Relaxed structures from a DFT study of one Sn atom on free-standing monolayer 1H-WSe2 with a vacancy of one W and three of its Se neighbours (cut from the upper face)

They can include metastable forms and reference structures, such as a clean host or a free molecule. Learned potentials proposed many of the starting structures, and made any amorphous part.

A slab (Se51SnW26), relaxed in r2SCAN+rVV10:
78
Lattice="14.8463 8.5715 0 -14.8463 8.5715 0 0 0 17" pbc="T T F"
Se 4.935 4.743 6.637
Se -1.646 4.818 6.589
Se 1.663 4.814 6.601
Se 6.575 7.621 6.649
Se 9.851 7.599 6.563
Se -11.553 10.368 6.628
Se -8.25 10.445 6.646
Se 11.567 10.442 6.588
Se -6.614 13.311 6.635
Se -3.287 13.301 6.602
Se 0.052 1.885 6.69
Se -4.95 4.735 6.667
Se -9.916 7.578 6.654
Se -6.595 7.591 6.67
Se -3.301 7.618 6.662
Se 0.005 7.649 6.658
Se 3.3 7.636 6.664
Se -4.947 10.455 6.651
Se -1.638 10.492 6.668
Se 1.647 10.502 6.679
Se 4.942 10.495 6.679
Se 8.246 10.475 6.666
Se 6.582 13.33 6.702
Se 0.051 13.396 6.653
Se 3.28 13.387 6.685
Se -1.346 16.322 7.108
W -1.622 2.897 8.19
W 1.679 2.906 8.224
W 11.49 8.46 8.187
W -6.587 5.695 8.346
W -3.287 5.697 8.314
W 0.002 5.715 8.294
W 3.297 5.711 8.311
W 6.585 5.705 8.3
W -8.252 8.546 8.322
W 8.25 8.545 8.308
W -4.95 8.562 8.33
W -1.651 8.58 8.325
W 1.652 8.586 8.334
W 4.946 8.578 8.333
W -9.912 11.402 8.293
W -6.601 11.408 8.307
W -3.311 11.43 8.324
W 6.602 11.415 8.348
W 9.943 11.377 8.302
W -0.006 11.465 8.337
W 3.295 11.454 8.343
W -1.706 14.245 8.259
W -4.936 14.283 8.274
W -9.926 5.73 8.363
W -11.504 8.522 8.358
W 1.642 14.31 8.369
Se -13.636 7.945 9.301
Se 11.71 10.321 9.897
Se -6.592 13.331 9.947
Se 3.237 1.895 9.96
Se -4.915 4.706 9.981
Se -1.618 4.721 9.96
Se 1.626 4.748 9.971
Se 4.947 4.736 9.965
Se -9.906 7.639 10.033
Se -6.594 7.607 10
Se -3.293 7.602 9.987
Se -0.002 7.614 9.979
Se 3.297 7.611 9.991
Se 6.603 7.602 9.979
Se 9.934 7.585 9.954
Se 8.29 10.445 9.981
Se -8.261 10.473 9.969
Se -4.956 10.474 9.989
Se -1.654 10.489 9.992
Se 1.635 10.497 10
Se 4.944 10.477 10.011
Se 6.598 13.324 10.012
Se -3.319 13.366 9.976
Se -0.072 13.43 9.998
Se 3.238 13.364 10.027
Sn 0.03 1.993 10.437

A slab (Se51SnW26), relaxed in r2SCAN+rVV10:
78
Lattice="14.8463 8.5715 0 -14.8463 8.5715 0 0 0 17" pbc="T T F"
Se -1.656 4.704 6.743
Se 1.648 4.744 6.72
Se -9.901 7.59 6.684
Se -6.588 7.628 6.743
Se 9.944 7.653 6.744
Se -11.601 10.393 6.727
Se -8.264 10.485 6.744
Se 1.633 10.486 6.744
Se 4.947 10.463 6.743
Se -3.285 13.345 6.721
Se 0.044 13.422 6.728
Se 3.322 13.352 6.685
Se -0.003 1.714 6.843
Se -3.303 1.906 6.793
Se 4.928 4.748 6.75
Se -8.253 4.764 6.764
Se -4.949 4.769 6.754
Se 8.248 4.772 6.753
Se -3.293 7.614 6.759
Se -0.009 7.614 6.752
Se 3.292 7.606 6.756
Se 6.605 7.616 6.759
Se 13.36 7.717 6.843
Se -4.941 10.489 6.756
Se -1.648 10.502 6.75
Se 8.241 10.473 6.754
W 1.533 2.855 8.319
W -1.707 14.389 8.321
W -1.62 2.815 8.423
W 4.904 2.84 8.4
W -4.987 2.878 8.424
W -9.934 5.736 8.403
W -6.595 5.73 8.416
W -3.285 5.698 8.423
W -0.013 5.679 8.403
W 3.276 5.69 8.421
W 6.585 5.707 8.415
W 9.921 5.743 8.404
W -11.481 8.498 8.391
W -8.262 8.563 8.39
W -4.944 8.581 8.418
W -1.65 8.587 8.415
W 1.644 8.575 8.412
W 4.943 8.563 8.418
W 8.269 8.566 8.424
W 11.597 8.566 8.424
W -6.604 11.432 8.413
W 3.299 11.445 8.39
W 6.586 11.418 8.417
W -3.289 11.461 8.421
W -0.008 11.476 8.4
W 1.746 14.266 8.393
Se -13.594 7.849 9.311
Se 3.15 1.869 10.01
Se -0.044 13.48 10.011
Se -3.361 1.939 10.114
Se -1.616 4.707 10.092
Se 1.588 4.692 10.063
Se 4.928 4.734 10.078
Se -8.267 4.773 10.066
Se -4.957 4.783 10.09
Se 8.258 4.774 10.067
Se -9.914 7.637 10.086
Se -6.606 7.638 10.075
Se -3.289 7.619 10.081
Se -0.005 7.604 10.066
Se 3.283 7.605 10.079
Se 6.603 7.61 10.081
Se 9.961 7.617 10.093
Se -8.28 10.476 10.059
Se -4.945 10.497 10.08
Se -1.635 10.508 10.078
Se 1.634 10.504 10.059
Se 4.928 10.473 10.075
Se 8.225 10.473 10.09
Se 3.276 13.338 10.086
Se -3.27 13.421 10.064
Sn -0.939 0.542 10.316

A slab (Se51SnW26), relaxed in r2SCAN+rVV10:
78
Lattice="14.8463 8.5715 0 -14.8463 8.5715 0 0 0 17" pbc="T T F"
Sn 1.673 16.175 6.638
Se -3.288 1.898 6.884
Se 3.359 1.983 6.915
Se -1.668 4.815 6.906
Se 1.696 4.836 6.936
Se -9.875 7.64 6.95
Se 9.845 7.608 6.909
Se -0.039 13.242 6.919
Se -3.338 13.258 6.941
Se -4.954 4.743 7.013
Se -8.252 4.763 7.023
Se 4.966 4.793 7.019
Se 8.232 4.753 7.013
Se -6.596 7.608 7.02
Se -3.317 7.617 7.015
Se -0.001 7.639 7.011
Se 6.592 7.635 7.015
Se 3.313 7.652 7.021
Se -4.97 10.448 7.022
Se -1.669 10.447 7.022
Se -8.244 10.49 7.021
Se 1.64 10.466 7.022
Se 4.959 10.48 7.02
Se 8.262 10.489 7.014
Se 3.29 13.303 6.953
Se 0.086 1.733 7.289
Se -1.447 16.206 7.316
W -1.624 2.92 8.487
W 11.505 8.521 8.491
W -4.88 2.818 8.646
W 1.713 2.971 8.558
W -9.946 5.742 8.64
W 0.001 5.693 8.63
W 9.918 5.725 8.633
W -11.459 8.715 8.587
W 1.568 14.137 8.593
W -1.713 14.168 8.567
W 4.94 2.888 8.676
W -6.593 5.707 8.684
W -3.286 5.699 8.663
W 3.303 5.749 8.68
W 6.604 5.738 8.683
W -8.249 8.569 8.673
W -4.958 8.553 8.696
W -1.667 8.554 8.683
W 1.653 8.575 8.687
W 4.96 8.588 8.696
W 8.268 8.567 8.665
W -6.601 11.423 8.688
W -3.328 11.407 8.683
W -0.031 11.419 8.679
W 3.301 11.429 8.675
W 6.607 11.427 8.685
Se -13.575 7.837 9.509
Se -3.046 1.761 10.224
Se 3.191 1.96 10.32
Se -4.919 4.713 10.327
Se -1.611 4.685 10.28
Se -8.285 4.783 10.321
Se 1.622 4.765 10.313
Se 4.952 4.786 10.349
Se 8.272 4.783 10.326
Se -9.959 7.647 10.311
Se -0.006 7.586 10.325
Se 9.983 7.625 10.283
Se -8.266 10.477 10.343
Se 1.64 10.488 10.344
Se 8.306 10.474 10.327
Se -3.317 13.354 10.319
Se -0.099 13.394 10.328
Se 3.245 13.371 10.313
Se -6.615 7.604 10.356
Se -3.302 7.583 10.352
Se 3.303 7.635 10.36
Se 6.627 7.638 10.353
Se -4.963 10.464 10.362
Se -1.67 10.459 10.351
Se 4.953 10.497 10.357

A slab (Se51SnW26), relaxed in r2SCAN+rVV10:
78
Lattice="14.8463 8.5715 0 -14.8463 8.5715 0 0 0 17" pbc="T T F"
Sn 13.424 9.363 5.854
Se -1.655 4.862 7.642
Se 1.696 4.831 7.682
Se 9.817 7.571 7.652
Se -11.55 10.425 7.744
Se -3.329 13.269 7.699
Se -4.95 4.739 7.793
Se -8.268 4.773 7.839
Se 4.943 4.751 7.771
Se -9.957 7.607 7.805
Se -6.619 7.593 7.806
Se -3.319 7.622 7.787
Se 6.587 7.632 7.788
Se 0.014 7.682 7.752
Se 3.32 7.659 7.777
Se -8.264 10.443 7.786
Se -4.972 10.441 7.782
Se 11.674 10.399 7.763
Se -1.648 10.49 7.777
Se 1.667 10.51 7.787
Se 4.959 10.507 7.805
Se 8.264 10.484 7.795
Se -6.638 13.292 7.762
Se 0.039 13.364 7.75
Se 3.276 13.395 7.811
Se 0.065 1.742 7.938
Se -1.405 16.254 8.091
W -1.462 3.036 9.258
W 1.659 2.979 9.32
W 11.475 8.328 9.283
W -1.739 14.202 9.347
W -3.265 5.686 9.431
W 0.004 5.733 9.368
W 3.292 5.739 9.424
W 6.587 5.709 9.433
W -1.652 8.582 9.431
W 1.664 8.601 9.44
W 8.286 8.553 9.436
W -9.92 11.413 9.432
W -6.617 11.4 9.445
W -3.327 11.421 9.434
W 9.957 11.391 9.42
W 0 11.455 9.438
W -4.96 14.275 9.385
W -9.941 5.741 9.492
W -6.581 5.699 9.478
W -11.584 8.581 9.476
W -8.272 8.551 9.464
W -4.966 8.555 9.462
W 4.953 8.594 9.46
W 6.618 11.42 9.478
W 3.304 11.459 9.464
W 1.612 14.31 9.482
Se -13.683 7.907 10.439
Se -2.977 1.729 10.895
Se 3.163 1.952 11.069
Se -4.888 4.697 11.104
Se -1.565 4.723 11.084
Se -8.253 4.764 11.139
Se 1.605 4.771 11.065
Se 4.932 4.756 11.093
Se -6.608 7.604 11.139
Se -3.286 7.594 11.101
Se 0.006 7.617 11.073
Se 3.298 7.626 11.111
Se 6.619 7.619 11.104
Se 9.96 7.57 11.102
Se -9.97 7.671 11.146
Se -8.281 10.472 11.114
Se -4.959 10.468 11.116
Se -1.654 10.486 11.097
Se 1.638 10.501 11.113
Se 4.954 10.49 11.139
Se 8.331 10.456 11.107
Se -6.6 13.327 11.08
Se -3.333 13.359 11.084
Se -0.099 13.415 11.091
Se 3.22 13.372 11.146

A slab (Se51SnW26), relaxed in r2SCAN+rVV10:
78
Lattice="14.8463 8.5715 0 -14.8463 8.5715 0 0 0 17" pbc="T T F"
Se 12.969 7.504 6.568
Se -3.276 1.893 6.92
Se -1.623 4.685 6.945
Se 1.683 4.763 6.938
Se 9.804 7.627 6.871
Se -3.332 13.275 6.863
Se -4.952 4.745 7.01
Se 8.206 4.743 6.951
Se 4.932 4.761 6.988
Se -9.968 7.606 7.043
Se -6.618 7.601 7.021
Se -3.293 7.582 6.991
Se 0.007 7.621 6.981
Se 3.295 7.644 7.004
Se 6.562 7.65 6.989
Se -11.532 10.382 7.037
Se -4.957 10.441 6.977
Se -8.262 10.46 6.996
Se -1.634 10.49 6.966
Se 1.649 10.522 7
Se 4.92 10.538 7.031
Se 8.236 10.503 7.001
Se 0.075 13.44 6.964
Se 0.185 1.611 7.108
Se -8.282 4.786 7.055
Se 3.243 13.478 7.051
W 11.525 8.464 8.445
W -1.744 14.319 8.465
W -1.529 2.77 8.55
W 1.644 2.921 8.588
W -3.255 5.655 8.649
W 0.015 5.67 8.62
W 6.586 5.73 8.637
W 9.901 5.721 8.556
W -1.648 8.574 8.636
W 8.249 8.573 8.639
W -6.598 11.419 8.64
W -3.304 11.438 8.615
W 9.93 11.397 8.646
W -0.014 11.482 8.636
W 4.96 2.872 8.666
W -6.591 5.705 8.693
W 3.283 5.718 8.661
W -9.932 5.753 8.734
W -8.268 8.569 8.684
W -4.94 8.552 8.659
W 1.641 8.595 8.657
W 4.933 8.603 8.673
W 6.596 11.442 8.695
W 3.258 11.502 8.689
W 1.627 14.48 8.716
W -11.543 8.534 8.775
Sn -0.502 16.818 8.839
Se 9.979 7.6 10.234
Se 11.696 10.334 10.208
Se -3.291 13.407 10.227
Se 3.239 1.976 10.313
Se -1.572 4.619 10.279
Se -4.901 4.717 10.325
Se 1.611 4.743 10.322
Se 4.954 4.783 10.321
Se 8.274 4.783 10.268
Se -6.584 7.622 10.341
Se -3.27 7.58 10.305
Se -0.011 7.595 10.291
Se 3.281 7.632 10.326
Se 6.606 7.631 10.314
Se -8.242 10.496 10.328
Se -4.932 10.485 10.302
Se -1.655 10.501 10.293
Se 1.603 10.52 10.321
Se 4.917 10.512 10.345
Se 8.286 10.461 10.327
Se -0.113 13.479 10.251
Se -8.246 4.767 10.371
Se -9.889 7.659 10.409
Se -13.267 7.847 10.432
Se 3.19 13.415 10.372

A slab (Se51SnW26), relaxed in r2SCAN+rVV10:
78
Lattice="14.8463 8.5715 0 -14.8463 8.5715 0 0 0 17" pbc="T T F"
Se -0.001 1.942 6.68
Se -13.167 7.602 6.682
Se 13.164 7.602 6.681
Se -3.286 1.897 6.893
Se 3.284 1.896 6.894
Se -1.666 4.79 6.89
Se 1.664 4.789 6.891
Se -9.866 7.618 6.891
Se 9.865 7.618 6.891
Se -3.316 13.307 6.891
Se 3.315 13.307 6.892
Se 0 13.351 6.896
Se -8.219 4.745 6.977
Se -4.939 4.747 6.988
Se 4.938 4.747 6.988
Se 8.218 4.745 6.977
Se -6.592 7.617 7.005
Se -3.302 7.626 7.005
Se 3.3 7.626 7.005
Se 6.591 7.617 7.005
Se -0.001 7.654 6.977
Se -8.267 10.475 6.988
Se -4.954 10.472 7.005
Se -1.642 10.493 6.988
Se 1.641 10.493 6.988
Se 4.953 10.471 7.005
Se 8.265 10.475 6.988
W -1.524 2.852 8.446
W 1.522 2.851 8.447
W -11.615 8.465 8.448
W 11.614 8.465 8.447
W -1.709 14.399 8.448
W 1.708 14.398 8.449
W -4.899 2.828 8.626
W 4.897 2.828 8.627
W -9.92 5.727 8.585
W -3.273 5.685 8.64
W -0.001 5.689 8.585
W 3.272 5.684 8.64
W 9.919 5.727 8.585
W -8.288 8.563 8.64
W 8.287 8.563 8.64
W -3.287 11.467 8.64
W -0.001 11.487 8.627
W 3.286 11.467 8.64
W -6.586 5.704 8.658
W 6.585 5.704 8.658
W -4.949 8.572 8.675
W -1.647 8.588 8.658
W 1.646 8.588 8.658
W 4.948 8.571 8.675
W -6.615 11.423 8.658
W 6.614 11.422 8.658
Sn -0.001 0 8.954
Se -3.069 1.772 10.16
Se 3.068 1.772 10.162
Se -1.579 4.641 10.24
Se 1.577 4.641 10.24
Se -10.038 7.618 10.241
Se 10.037 7.618 10.241
Se -3.232 13.455 10.241
Se 3.231 13.454 10.242
Se -0.001 13.599 10.162
Se -4.91 4.72 10.31
Se 4.909 4.72 10.31
Se -8.277 4.778 10.294
Se 8.276 4.778 10.294
Se -6.628 7.616 10.32
Se -3.283 7.595 10.32
Se -0.001 7.586 10.294
Se 3.281 7.595 10.32
Se 6.627 7.616 10.32
Se -8.305 10.463 10.31
Se -4.937 10.503 10.32
Se -1.634 10.531 10.31
Se 1.632 10.531 10.31
Se 4.936 10.503 10.32
Se 8.303 10.463 10.31

A slab (Se51SnW26), relaxed in r2SCAN+rVV10:
78
Lattice="14.8463 8.5715 0 -14.8463 8.5715 0 0 0 17" pbc="T T F"
Se -3.249 1.915 6.588
Se -1.645 4.822 6.564
Se 1.695 4.779 6.601
Se -3.301 7.649 6.648
Se 9.864 7.599 6.591
Se 0.023 7.654 6.635
Se -11.564 10.413 6.65
Se -1.629 10.508 6.639
Se 1.686 10.503 6.647
Se -3.326 13.306 6.603
Se 0.1 13.402 6.628
Se -8.243 4.788 6.701
Se -4.937 4.775 6.665
Se 4.953 4.756 6.668
Se -9.942 7.62 6.683
Se -6.606 7.626 6.678
Se 3.33 7.639 6.651
Se 6.61 7.632 6.663
Se -8.26 10.477 6.678
Se -4.952 10.478 6.664
Se 4.986 10.497 6.67
Se 8.281 10.5 6.667
Se -6.609 13.325 6.659
Se 3.335 13.379 6.654
Se -1.593 16.166 6.694
Se 0.05 1.587 7.11
W -1.573 2.97 8.187
W 11.539 8.54 8.192
W -1.666 14.246 8.226
W -4.871 2.854 8.302
W 1.67 2.936 8.257
W 4.925 2.854 8.335
W -6.574 5.728 8.347
W -3.265 5.737 8.308
W 0.02 5.715 8.274
W 3.303 5.735 8.323
W 6.602 5.722 8.326
W 9.91 5.722 8.296
W -8.261 8.573 8.342
W -4.945 8.581 8.333
W -1.637 8.598 8.3
W 1.678 8.594 8.307
W 4.968 8.588 8.33
W 8.28 8.58 8.315
W -6.598 11.43 8.334
W -3.287 11.442 8.312
W 6.631 11.439 8.346
W 0.027 11.465 8.294
W 3.33 11.455 8.322
W -9.916 5.742 8.361
W -11.561 8.578 8.366
W 1.723 14.281 8.358
Se 1.16 16.418 9.298
Se -3.075 1.854 9.899
Se 0.016 7.624 9.947
Se 3.192 1.929 9.997
Se -8.23 4.778 10.01
Se -4.891 4.752 9.981
Se -1.592 4.757 9.953
Se 1.624 4.773 9.976
Se 4.947 4.769 9.991
Se 8.262 4.776 9.98
Se -6.591 7.633 10.01
Se -3.271 7.634 9.979
Se 3.309 7.637 9.989
Se 6.627 7.633 9.988
Se 9.96 7.623 9.961
Se -9.944 7.668 10.025
Se -8.262 10.489 9.999
Se -4.932 10.492 9.992
Se -1.617 10.5 9.967
Se 1.657 10.5 9.97
Se 4.973 10.489 10
Se 8.323 10.486 9.981
Se 3.288 13.341 10.033
Se -3.287 13.371 9.972
Se -0.012 13.401 9.962
Sn -1.695 16.135 10.436
